Relaxed surfaces of InAg7P8N16 (P-4)

Miller indices refer to the conventional cell with roughly a = 6.9 Å, c = 7.5 Å. A slab's termination, or an adsorbate's site, needn't be the most stable one. Unless it was free, the lattice is the bulk crystal's, which may come from another functional.

A (111) slab (21 Ag, 3 In, 48 N and 24 P atoms), relaxed in r2SCAN with the first 32 atoms held:
96
Lattice="9.8579 0 0 4.929 8.915 0 0 0 25.7153" pbc="T T F"
Ag 4.931 3.654 11.333
Ag 9.856 3.667 11.313
Ag 7.405 8.098 11.307
Ag 12.311 8.095 11.311
N 6.823 2.188 11.828
N 1.947 2.265 11.837
N 4.357 6.64 11.834
N 9.273 6.653 11.814
Ag 4.929 0.74 12.343
In 9.858 0.74 12.343
Ag 7.393 5.182 12.333
Ag 12.322 5.212 12.353
P 9.853 6.743 13.344
P 2.485 2.303 13.374
P 7.372 2.297 13.382
N 3.71 3.39 13.4
N 8.615 3.384 13.41
P 4.934 6.72 13.378
N 6.194 7.753 13.417
N 11.087 7.839 13.411
N 3.035 0.828 13.877
N 7.911 0.866 13.945
N 5.513 5.276 13.89
N 10.43 5.289 13.87
N 8.593 7.18 14.28
N 6.148 2.744 14.374
N 11.101 2.751 14.364
P 4.929 3.834 14.396
P 9.858 3.834 14.396
N 13.557 7.208 14.362
P 7.393 8.274 14.384
P 12.322 8.31 14.408
Ag 8.3 1.365 6.737
In 6.303 2.974 7.173
Ag 10.306 6.017 7.311
Ag 3.38 2.677 7.428
Ag 5.569 6.85 7.458
N 4.38 0.731 7.732
Ag 8.135 7.832 7.692
N 9.517 0.013 7.807
N 11.918 4.605 7.761
N 6.748 5.012 7.781
Ag 10.003 3.293 8.097
Ag 12.396 7.885 8.229
P 4.946 0.623 9.228
P 9.998 0.42 9.277
N 6.234 1.692 9.313
P 12.388 4.937 9.269
P 7.382 5.031 9.253
N 3.758 6.05 9.343
N 8.65 6.125 9.278
N 1.299 1.567 9.369
N 10.5 8.024 9.705
N 8.06 3.551 9.75
N 3.117 3.526 9.914
N 5.581 7.99 10.046
P 2.544 2.061 10.276
P 7.438 2.13 10.289
N 11.143 5.477 10.305
P 4.973 6.482 10.316
P 9.899 6.564 10.255
N 3.784 0.993 10.39
N 8.729 0.997 10.401
N 6.235 5.431 10.404
Ag 12.373 5.323 15.271
Ag 9.894 0.924 15.354
Ag 4.922 0.981 15.373
Ag 7.4 5.419 15.423
N 4.276 3.936 15.89
N 9.283 3.949 15.915
N 6.714 8.407 15.874
N 11.736 8.373 15.945
Ag 2.492 2.489 16.504
Ag 7.309 2.609 16.515
Ag 4.957 6.899 16.472
In 9.834 7.278 17.192
N 3.675 0.597 17.348
P 4.923 3.987 17.442
N 6.108 5.104 17.395
P 7.312 8.513 17.426
P 9.692 4.11 17.492
P 12.266 8.566 17.522
N 10.907 5.368 17.579
N 8.443 0.853 17.678
N 5.444 2.538 17.887
P 12.475 5.61 17.904
N 7.878 7.047 17.907
P 9.955 1.196 17.987
N 10.42 2.698 17.974
N 12.926 7.121 17.975
N 1.108 0.064 18.329
N 3.556 4.447 18.3
N 8.535 4.56 18.416
N 10.918 8.814 18.357
P 4.782 1.188 18.616
P 7.225 5.566 18.634

A (111) slab (21 Ag, 3 In, 48 N and 24 P atoms), relaxed in r2SCAN with the first 32 atoms held:
96
Lattice="9.8579 0 0 4.929 8.915 0 0 0 25.7306" pbc="T T F"
P 2.485 2.303 11.338
P 7.372 2.297 11.346
P 4.934 6.72 11.342
P 9.853 6.743 11.307
N 3.71 3.39 11.364
N 8.615 3.384 11.374
N 6.194 7.753 11.38
N 11.087 7.839 11.375
N 3.035 0.828 11.841
N 10.43 5.289 11.834
N 7.911 0.866 11.908
N 5.513 5.276 11.853
N 8.593 7.18 12.244
N 6.148 2.744 12.338
N 11.101 2.751 12.328
N 13.557 7.208 12.326
P 7.393 8.274 12.348
P 4.929 3.834 12.36
P 9.858 3.834 12.36
P 12.322 8.31 12.372
Ag 4.927 0.942 13.384
Ag 9.86 0.929 13.403
Ag 7.382 5.37 13.381
Ag 12.334 5.372 13.378
N 4.344 3.928 13.885
N 9.285 3.915 13.904
N 6.823 8.377 13.899
N 11.805 8.454 13.907
Ag 2.464 2.457 14.403
Ag 7.393 2.487 14.424
Ag 4.929 6.929 14.413
In 9.858 6.929 14.413
P 4.937 0.582 7.047
P 9.832 0.582 7.104
N 1.209 1.636 7.298
N 6.205 1.615 7.313
N 3.528 6.221 7.421
N 8.438 6.199 7.394
P 12.379 5.06 7.739
N 2.997 3.572 7.796
N 7.933 3.565 7.806
P 7.445 5.048 7.764
N 10.408 8.026 7.799
N 5.44 8.107 8.048
N 5.939 5.389 8.097
N 10.872 5.371 8.05
P 2.44 2.042 8.192
P 9.797 6.634 8.208
N 3.747 1.092 8.291
P 7.332 2.072 8.283
P 4.845 6.615 8.289
N 8.676 1.066 8.397
Ag 7.523 8.124 8.889
Ag 12.224 8.152 9.091
Ag 4.917 3.501 9.193
Ag 9.871 3.634 9.229
N 1.807 2.146 9.825
N 6.795 2.23 9.844
N 9.256 6.595 9.805
N 4.301 6.619 9.857
In 10.035 0.577 10.041
Ag 4.926 0.697 10.255
Ag 7.426 5.224 10.401
Ag 12.348 5.246 10.426
N 3.799 0.649 15.312
N 11.057 5.286 15.328
N 8.709 0.702 15.441
P 9.87 4.065 15.432
N 6.194 5.111 15.414
P 7.428 8.569 15.401
P 4.932 4.027 15.451
P 12.416 8.531 15.489
N 8.099 7.049 15.722
N 10.548 2.658 15.837
N 5.537 2.582 16.044
N 12.984 7.064 16.001
N 1.316 0.11 16.397
N 3.672 4.476 16.381
N 8.655 4.542 16.395
P 7.446 5.645 16.409
N 11.105 8.883 16.358
P 4.921 1.057 16.514
P 9.958 1.244 16.474
P 12.326 5.595 16.526
Ag 7.442 2.65 17.442
Ag 5.017 7.195 17.454
N 6.945 6.057 17.894
N 4.366 0.932 18.003
N 9.446 1.578 17.97
N 11.728 5.534 18.002
Ag 3.394 2.905 18.215
Ag 10.666 7.395 18.222
Ag 10.578 3.648 18.33
Ag 8.021 8.081 18.304
Ag 8.001 0.071 18.556
In 5.663 4.63 18.974

A (101) slab (21 Ag, 3 In, 48 N and 24 P atoms), relaxed in r2SCAN with the first 40 atoms held:
96
Lattice="6.9706 0 0 0 10.1868 0 0 0 29.7218" pbc="T T F"
N 0.474 3.149 12.337
N 4.7 5.672 12.283
N 0.482 8.341 12.335
N 4.76 0.606 12.356
N 3.037 2.515 13.013
N 2.271 5.012 12.986
N 3.016 7.61 13.013
N 2.21 10.179 13.01
Ag 0 0.984 13.325
P 3.485 0.971 13.313
P 1.761 3.498 13.311
Ag 5.221 3.502 13.311
P 3.485 6.049 13.298
In 0 6.064 13.313
P 1.754 8.635 13.31
Ag 5.218 8.625 13.317
N 3.934 0.77 14.873
N 1.277 3.328 14.881
N 3.955 5.863 14.875
N 1.283 8.426 14.879
N 6.497 0.136 15.548
N 5.694 2.686 15.566
N 6.488 5.233 15.647
N 5.687 7.777 15.57
Ag 1.749 1.13 15.838
P 5.21 1.129 15.835
Ag 3.485 8.759 15.842
P 0 3.695 15.869
Ag 3.485 3.679 15.854
Ag 1.752 6.231 15.868
P 5.216 6.225 15.878
P 0 8.773 15.854
N 4.7 0.902 17.366
N 0.482 3.571 17.418
N 4.76 6.023 17.439
N 0.474 8.566 17.42
N 2.271 0.242 18.069
N 3.016 2.84 18.096
N 2.21 5.409 18.093
N 3.037 7.932 18.096
N 4.721 0.218 7.362
N 0.359 3.058 7.355
Ag 0.472 6.442 7.429
Ag 5.579 4.476 7.5
Ag 5.297 8.234 7.651
In 6.308 1.372 7.775
N 2.947 2.181 7.965
N 2.195 4.796 7.953
N 3.194 7.277 7.97
N 2.151 9.804 8.002
P 3.419 0.653 8.248
P 1.734 3.217 8.236
P 3.551 5.672 8.237
P 1.882 8.249 8.299
N 3.842 0.477 9.899
N 1.348 3.041 9.873
N 3.923 5.524 9.862
N 1.352 8.063 9.885
N 5.723 2.322 10.401
N 6.487 9.995 10.43
N 6.526 4.907 10.542
N 5.714 7.441 10.499
Ag 1.695 5.863 10.623
Ag 1.65 0.809 10.703
P 0.016 3.34 10.745
Ag 3.57 3.304 10.656
P 5.248 5.894 10.716
P 0 8.465 10.723
Ag 3.58 8.462 10.732
P 5.191 0.794 10.761
P 3.509 1.286 18.333
Ag 0.002 6.345 18.294
P 1.755 3.81 18.365
P 3.471 6.389 18.39
P 1.757 8.936 18.381
Ag 5.232 9.074 18.394
Ag 5.332 3.622 18.519
N 3.895 1.111 19.914
N 1.244 3.417 19.867
N 4.023 6.071 19.948
N 1.317 8.923 19.949
In 1.605 1.243 20.426
P 5.521 6.488 20.354
N 5.698 8.059 20.525
N 6.498 0.431 20.837
N 5.751 2.948 20.824
N 6.626 5.491 20.832
P 0.027 9.012 20.949
P 5.099 1.455 21.089
P 0.113 3.859 21.071
Ag 2.594 5.177 21.426
N 1.007 3.89 22.41
Ag 1.279 7.535 22.448
Ag 2.963 9.775 22.446
N 4.353 1.243 22.499
Ag 2.621 2.509 22.602

A (112) slab (28 Ag, 4 In, 64 N and 32 P atoms), relaxed in r2SCAN with the first 48 atoms held:
128
Lattice="9.8579 0 0 0 12.3435 0 0 0 27.0541" pbc="T T F"
N 1.219 1.748 11.659
N 6.172 1.758 11.652
P 0 2.769 12.042
P 4.929 2.769 12.042
N 0.584 4.297 12.044
N 5.501 4.316 12.03
P 0.005 5.829 12.043
P 4.924 5.863 12.017
In 0 8.941 12.042
Ag 4.929 8.941 12.042
N 6.823 10.478 12.039
Ag 9.856 12.044 12.046
N 1.947 10.548 12.073
Ag 4.931 12.026 12.06
N 1.265 6.79 12.422
N 6.158 6.874 12.446
N 3.664 5.963 13.046
N 8.628 5.962 13.133
Ag 2.464 0.812 13.54
Ag 7.393 0.79 13.511
N 4.357 2.331 13.525
N 9.273 2.35 13.511
Ag 2.453 3.878 13.517
Ag 7.405 3.881 13.514
P 2.464 6.96 13.508
P 7.393 6.986 13.543
N 3.035 8.514 13.519
P 2.485 10.072 13.535
P 7.372 10.064 13.541
N 7.911 8.527 13.595
N 3.71 11.089 13.921
N 8.615 11.08 13.929
N 1.243 10.165 14.618
N 6.148 10.155 14.625
N 0.572 0.38 14.996
N 5.513 0.361 15.011
P 4.934 1.893 15.009
P 9.853 1.926 14.984
Ag 0 5.005 15.009
In 4.929 5.005 15.009
N 1.894 6.541 15.005
N 6.876 6.611 15.039
Ag 0.002 8.089 15.026
Ag 4.927 8.108 15.012
P 0 11.176 15.009
P 4.929 11.176 15.009
N 1.229 2.937 15.412
N 6.194 2.854 15.389
N 8.245 1.613 6.781
Ag 8.598 11.964 7.102
In 2.549 0.243 7.548
N 7.81 4.152 7.527
Ag 7.524 8.872 7.583
N 9.266 10.124 7.685
P 7.678 2.575 7.813
Ag 2.674 6.48 8.132
P 7.332 5.468 8.228
N 0.762 5.741 8.304
N 8.202 6.777 8.338
Ag 1.188 3.733 8.51
N 5.768 5.592 8.477
N 2.009 1.889 9.029
P 4.72 6.777 9.047
N 5.56 8.258 9.011
Ag 0.03 0.785 9.086
Ag 4.698 3.56 9.059
P 9.735 6.753 9.103
P 0.039 9.776 9.08
N 6.817 2.279 9.152
N 0.487 8.242 9.379
N 1.255 10.819 9.509
N 6.206 10.801 9.547
P 5.121 9.666 9.616
N 3.646 9.86 10.086
N 8.725 9.927 10.393
N 7.995 0.165 10.549
P 2.472 1.618 10.547
Ag 2.508 4.899 10.504
P 2.47 10.945 10.531
N 3.099 0.085 10.629
P 7.388 1.703 10.568
Ag 7.492 4.714 10.645
N 4.365 6.391 10.616
Ag 7.344 7.846 10.573
P 7.445 10.981 10.597
N 9.19 6.299 10.656
N 3.686 2.691 10.977
N 8.619 2.701 10.983
N 3.712 1.989 16.064
N 8.637 2.008 16.08
N 3.141 4.546 16.337
P 2.509 2.991 16.425
N 8.016 4.596 16.446
P 2.526 6.079 16.45
N 9.277 10.629 16.405
N 4.268 10.767 16.446
Ag 2.52 12.277 16.369
P 7.435 3.028 16.525
Ag 2.505 9.155 16.462
Ag 7.482 12.142 16.523
P 7.371 6.104 16.566
N 3.755 7.071 16.702
N 8.544 7.146 17.063
N 1.222 6.137 17.484
N 6.082 6.152 17.487
P 0.181 7.352 17.453
N 1.926 2.617 17.884
N 5.368 8.757 17.895
N 6.965 2.706 18.022
Ag 0.119 4.067 17.984
P 4.882 7.225 17.994
N 0.673 8.756 17.978
P 4.789 10.254 17.995
P 9.672 10.259 17.964
Ag 5.965 0.912 18.452
N 0.84 11.425 18.518
Ag 5.572 4.194 18.727
N 3.273 10.289 18.781
N 5.709 11.26 18.788
P 2.375 11.584 18.781
Ag 7.616 10.501 18.897
In 8.741 1.71 19.106
P 2.624 2.174 19.284
N 2.869 0.598 19.404
N 4.291 6.77 19.388
Ag 2.718 8.235 19.598
Ag 3.418 5.026 19.954
N 2.922 3.098 20.454

A (102) slab (28 Ag, 4 In, 64 N and 32 P atoms), relaxed in r2SCAN with the first 48 atoms held:
128
Lattice="6.9706 0 0 0 15.7968 0 0 0 27.2774" pbc="T T F"
N 3.934 1.472 11.353
N 0.482 9.457 11.386
In 0 6.987 11.579
P 3.485 6.976 11.56
P 0 14.885 11.579
Ag 3.485 14.876 11.563
N 6.497 0.654 11.788
N 3.016 8.547 11.792
N 1.277 3.892 12.184
N 4.76 11.772 12.195
Ag 1.749 1.502 12.383
P 5.21 1.502 12.38
P 1.754 9.421 12.404
Ag 5.218 9.41 12.407
N 5.694 3.063 12.625
N 2.21 10.98 12.616
N 3.955 6.293 12.993
N 0.474 14.185 12.995
P 0 3.921 13.237
Ag 3.485 3.911 13.218
Ag 0 11.818 13.234
P 3.485 11.809 13.218
N 3.037 13.367 13.431
N 6.488 5.448 13.522
N 4.7 0.794 13.756
N 1.283 8.718 13.822
P 1.761 14.203 14.029
Ag 5.221 14.206 14.031
Ag 1.752 6.322 14.052
P 5.216 6.313 14.06
N 2.271 15.74 14.209
N 5.687 7.882 14.267
N 3.934 11.117 14.63
N 0.482 3.305 14.664
P 3.485 0.825 14.838
Ag 3.485 8.725 14.841
In 0 0.835 14.857
P 0 8.733 14.857
N 3.016 2.395 15.07
N 6.497 10.299 15.066
N 4.76 5.62 15.472
N 1.277 13.537 15.462
P 1.754 3.269 15.682
Ag 5.218 3.258 15.685
Ag 1.749 11.147 15.661
P 5.21 11.147 15.658
N 2.21 4.828 15.894
N 5.694 12.708 15.903
N 1.259 5.135 7.403
Ag 4.665 10.559 7.534
N 4.808 12.88 7.45
Ag 1.732 3.027 7.638
P 4.789 3.311 7.561
Ag 3.456 5.46 7.727
N 5.616 4.662 7.83
P 2.11 10.856 7.773
N 2.06 12.47 7.993
N 4.047 7.673 8.107
N 0.513 15.321 8.132
In 6.772 13.359 8.178
P 0.065 5.355 8.4
Ag 1.893 7.693 8.438
P 3.553 13.222 8.429
Ag 5.276 0.078 8.504
N 3.188 14.796 8.655
N 6.7 6.947 8.789
N 1.186 10.077 8.848
N 4.705 2.338 8.94
P 5.262 7.692 9.079
P 1.764 15.512 9.124
N 2.143 1.359 9.298
N 5.661 9.305 9.401
Ag 6.902 2.107 9.702
N 0.302 4.656 9.937
Ag 3.401 9.931 9.927
P 6.923 10.146 9.939
N 3.839 12.465 9.901
P 3.42 2.198 9.957
N 6.503 11.73 10.118
N 2.952 3.756 10.204
Ag 5.078 4.532 10.732
N 4.888 7.001 10.659
N 1.352 14.903 10.651
P 1.686 4.572 10.769
Ag 1.693 12.517 10.83
P 5.179 12.517 10.807
N 2.127 6.192 11.029
N 5.694 14.056 10.983
N 0.421 8.019 16.249
N 3.932 0.108 16.267
P 3.47 5.704 16.512
Ag 0.077 5.797 16.524
Ag 3.533 13.539 16.464
P 0.003 13.577 16.452
N 6.529 15.176 16.477
N 3.013 7.276 16.596
N 1.159 2.412 16.922
N 4.722 10.448 17.025
P 5.298 0.13 17.277
P 1.736 8.088 17.27
Ag 5.3 8.186 17.421
N 2.132 9.649 17.391
N 5.673 1.658 17.498
Ag 2.513 0.991 17.848
N 6.298 4.17 17.766
N 0.564 13.096 17.906
P 6.89 2.668 18.038
N 3.806 5.096 17.988
P 3.453 10.339 18.084
N 3.052 11.947 18.394
P 2.061 13.133 18.45
N 4.925 14.968 18.546
N 1.263 7.218 18.588
P 5.211 4.798 18.847
Ag 2.115 4.128 19.102
N 5.742 6.293 19.388
N 3.914 9.629 19.412
N 2.427 14.34 19.422
P 6.866 7.454 19.45
Ag 5.802 12.964 19.515
P 3.666 15.377 19.487
N 0.351 2.572 19.562
Ag 3.566 7.471 19.615
Ag 4.724 2.703 20.104
In 5.728 10.447 20.237
Ag 1.932 1.587 20.353
N 6.746 8.626 20.413
N 3.797 0.659 20.602
